Relaxed point defects in BN (F-43m)

Each is one defect in a periodic cell, named by the atoms that it adds and removes. Nearby atoms may have rearranged, and its site needn't be the most stable one. Unless it was free, the lattice is the bulk crystal's, which may come from another functional.

Co in place of one B atom (B139CoN140, charge +1, atomic moments summing to 0.9 μB), relaxed in r2SCAN:
280
Lattice="0 -10.8292 -7.2195 10.8292 7.2195 0 7.2195 0 10.8292" pbc="T T T"
N 2.722 -8.108 -6.316
N 0.989 -9.84 -6.227
N 9.843 -4.599 -6.229
B 3.621 -9.024 -5.413
B 1.806 -7.209 -5.414
B 5.415 -7.22 -5.415
B 7.21 -5.416 -5.413
B 8.994 -3.599 -5.389
B 10.819 -1.773 -5.389
N 2.723 -9.926 -4.5
N 0.904 -8.107 -4.5
N 4.514 -8.123 -4.512
N 2.709 -6.317 -4.514
N 6.317 -6.318 -4.513
N 4.514 -4.513 -4.515
N 8.109 -4.514 -4.501
N 6.314 -2.705 -4.511
N 9.925 -2.704 -4.514
B 1.806 -9.022 -3.603
B 3.612 -7.219 -3.61
B 7.22 -7.222 -3.609
B 1.806 -5.416 -3.612
B 5.415 -5.415 -3.611
B 9.023 -5.417 -3.602
B 3.613 -3.612 -3.614
B 7.211 -3.605 -3.602
B 10.829 -3.609 -3.608
B 5.416 -1.803 -3.61
B 9.018 -1.799 -3.605
B 10.823 0.01 -3.602
N 2.707 -8.121 -2.709
N 6.319 -8.123 -2.707
N 4.514 -6.318 -2.709
N 8.123 -6.319 -2.708
N 2.712 -4.518 -2.711
N 6.317 -4.513 -2.707
N 9.928 -4.511 -2.709
N 4.517 -2.711 -2.711
N 8.121 -2.705 -2.707
N 11.729 -2.708 -2.71
N 6.317 -0.901 -2.707
N 9.924 -0.901 -2.707
N 8.119 0.903 -2.707
N 11.731 0.904 -2.707
B 3.608 -9.024 -1.807
B 5.416 -7.219 -1.808
B 3.613 -5.419 -1.806
B 7.222 -5.413 -1.806
B 10.83 -5.415 -1.804
B 1.816 -3.627 -1.809
B 5.419 -3.611 -1.804
B 9.024 -3.608 -1.804
B 12.632 -3.61 -1.806
B 3.628 -1.815 -1.808
B 7.219 -1.803 -1.804
B 10.827 -1.803 -1.804
B 5.417 0 -1.806
B 9.021 0.002 -1.804
B 12.633 0 -1.804
B 7.217 1.804 -1.806
B 10.828 1.803 -1.805
N 1.048 -1.05 -0.99
N 4.51 -8.12 -0.907
N 8.123 -8.122 -0.902
N 2.707 -6.317 -0.904
N 6.319 -6.313 -0.909
N 9.928 -6.316 -0.903
N 4.523 -4.521 -0.905
N 8.123 -4.51 -0.903
N 11.731 -4.512 -0.905
N 2.743 -2.742 -0.904
N 6.32 -2.708 -0.902
N 9.926 -2.707 -0.905
N 13.531 -2.707 -0.908
N 4.516 -0.904 -0.901
N 8.121 -0.902 -0.903
N 11.729 -0.902 -0.904
N 6.316 0.902 -0.903
N 9.925 0.903 -0.903
N 8.12 2.705 -0.904
N 11.733 2.704 -0.903
N 9.929 4.506 -0.903
B 5.409 -9.018 -0.012
B 3.607 -7.217 -0.002
B 7.222 -7.206 -0.011
B 5.419 -5.414 -0.001
B 9.027 -5.411 -0.002
B 12.631 -5.415 -0.003
B 3.629 -3.628 0.002
B 7.222 -3.609 0.001
B 10.828 -3.609 -0.002
B 14.426 -3.611 -0.011
B 1.86 -1.86 0.001
B 5.42 -1.808 0.002
B 9.024 -1.805 -0.001
B 12.628 -1.803 -0.003
B 3.619 -0.004 0.003
B 7.22 -0.001 0
B 10.827 0 0
B 5.416 1.804 -0.002
B 9.022 1.802 -0.001
B 12.636 1.802 0.001
B 7.21 3.6 -0.005
B 10.833 3.6 0.002
B 8.993 5.383 -0.009
N 6.311 -8.098 0.882
N 4.51 -6.313 0.9
N 8.124 -6.313 0.9
N 11.731 -6.317 0.9
N 2.711 -4.517 0.905
N 6.32 -4.512 0.903
N 9.928 -4.51 0.901
N 13.532 -4.512 0.899
N 4.52 -2.713 0.905
N 8.123 -2.707 0.903
N 11.729 -2.706 0.9
N 15.318 -2.7 0.882
N 2.718 -0.91 0.905
N 6.318 -0.903 0.903
N 9.925 -0.902 0.902
N 13.529 -0.898 0.899
N 4.515 0.901 0.902
N 8.121 0.902 0.902
N 11.729 0.904 0.902
N 6.315 2.704 0.902
N 9.927 2.705 0.902
N 8.108 4.499 0.904
N 11.739 4.502 0.904
B 7.21 -8.979 1.776
B 5.405 -7.201 1.801
B 9.028 -7.211 1.799
B 3.609 -5.413 1.807
B 7.221 -5.411 1.804
B 10.831 -5.411 1.801
B 5.419 -3.612 1.808
B 9.025 -3.609 1.804
B 12.63 -3.608 1.802
B 16.2 -3.599 1.777
B 3.622 -1.812 1.811
B 7.221 -1.806 1.806
B 10.827 -1.804 1.804
B 14.421 -1.793 1.801
B 1.837 -0.01 1.831
B 5.419 -0.003 1.807
B 9.024 -0.001 1.805
B 12.628 0.004 1.805
B 7.22 1.801 1.805
B 10.828 1.802 1.806
B 9.023 3.599 1.807
B 12.64 3.6 1.811
B 10.84 5.383 1.831
N 6.171 -9.778 2.616
N 8.12 -8.116 2.707
N 6.316 -6.313 2.708
N 9.929 -6.314 2.704
N 4.512 -4.511 2.71
N 8.122 -4.511 2.707
N 11.732 -4.51 2.705
N 15.336 -4.51 2.707
N 6.319 -2.708 2.709
N 9.926 -2.707 2.707
N 13.533 -2.705 2.707
N 4.518 -0.905 2.71
N 8.123 -0.903 2.707
N 11.729 -0.9 2.707
N 15.306 -0.866 2.705
N 6.318 0.901 2.708
N 9.926 0.902 2.708
N 13.527 0.911 2.708
N 8.122 2.705 2.708
N 11.731 2.705 2.71
N 9.925 4.498 2.72
N 13.539 4.51 2.709
N 11.734 6.315 2.706
B 9.056 -8.992 3.601
B 7.216 -7.21 3.611
B 10.839 -7.21 3.603
B 5.412 -5.41 3.612
B 9.026 -5.411 3.607
B 12.633 -5.413 3.606
B 7.22 -3.609 3.61
B 10.829 -3.608 3.608
B 14.43 -3.605 3.611
B 5.419 -1.807 3.613
B 9.025 -1.804 3.61
B 12.63 -1.8 3.609
B 16.188 -1.748 3.609
B 3.62 -0.006 3.619
B 7.222 -0.002 3.61
B 10.828 0.001 3.611
B 14.42 0.02 3.612
B 5.418 1.803 3.611
B 9.024 1.802 3.611
B 12.631 1.807 3.613
B 10.833 3.601 3.618
B 14.44 3.609 3.613
B 12.639 5.409 3.615
N 8.121 -6.315 4.51
N 11.734 -6.315 4.511
N 6.316 -4.511 4.513
N 9.928 -4.512 4.51
N 13.535 -4.511 4.51
N 4.513 -2.708 4.514
N 8.123 -2.708 4.513
N 11.732 -2.706 4.51
N 15.332 -2.7 4.513
N 6.32 -0.903 4.515
N 9.927 -0.902 4.513
N 13.53 -0.897 4.514
N 17.139 -0.892 4.514
N 4.515 0.902 4.515
N 8.123 0.901 4.514
N 11.729 0.904 4.515
N 15.336 0.91 4.515
N 9.926 2.705 4.514
N 13.535 2.71 4.514
N 11.733 4.512 4.514
N 13.538 6.315 4.514
B 7.218 -5.413 5.413
B 10.83 -5.413 5.412
B 5.413 -3.609 5.415
B 9.026 -3.611 5.41
B 12.632 -3.608 5.414
B 7.221 -1.806 5.414
B 10.831 -1.805 5.411
B 14.429 -1.797 5.419
B 5.417 -0.002 5.415
B 9.026 0 5.415
B 12.632 0.004 5.415
B 16.236 0.012 5.419
B 7.221 1.804 5.415
B 10.83 1.806 5.416
B 14.436 1.809 5.417
B 9.027 3.609 5.416
B 12.635 3.609 5.416
B 14.44 5.412 5.416
N 8.123 -4.517 6.312
N 6.317 -2.707 6.318
N 9.93 -2.71 6.313
N 8.122 -0.902 6.32
N 11.735 -0.902 6.314
N 15.339 -0.899 6.317
N 6.318 0.901 6.32
N 9.927 0.903 6.318
N 13.536 0.905 6.318
N 17.143 0.907 6.319
N 11.732 2.708 6.318
N 15.34 2.71 6.319
N 13.536 4.512 6.317
N 15.342 6.317 6.318
B 7.218 -3.622 7.209
B 9.031 -1.811 7.207
B 7.22 0 7.221
B 10.841 0.002 7.21
B 14.437 0.003 7.22
B 9.028 1.808 7.218
B 12.636 1.807 7.218
B 16.239 1.806 7.22
B 10.83 3.61 7.218
B 14.438 3.611 7.218
B 16.242 5.412 7.218
N 8.13 -2.73 8.103
N 6.321 -0.898 8.133
N 9.95 -0.91 8.103
N 8.119 0.899 8.133
N 11.735 0.904 8.12
N 9.927 2.707 8.123
N 13.537 2.709 8.12
N 17.145 2.705 8.121
N 15.342 4.514 8.123
B 7.229 -1.849 8.996
B 9.068 -0.009 8.997
B 10.837 1.808 9.019
B 12.634 3.61 9.02
B 16.24 3.602 9.02
B 14.431 5.412 9.019
N 9.932 0.9 9.927
N 11.734 2.708 9.924
N 13.535 4.512 9.924
Co 7.219 0.002 10.757
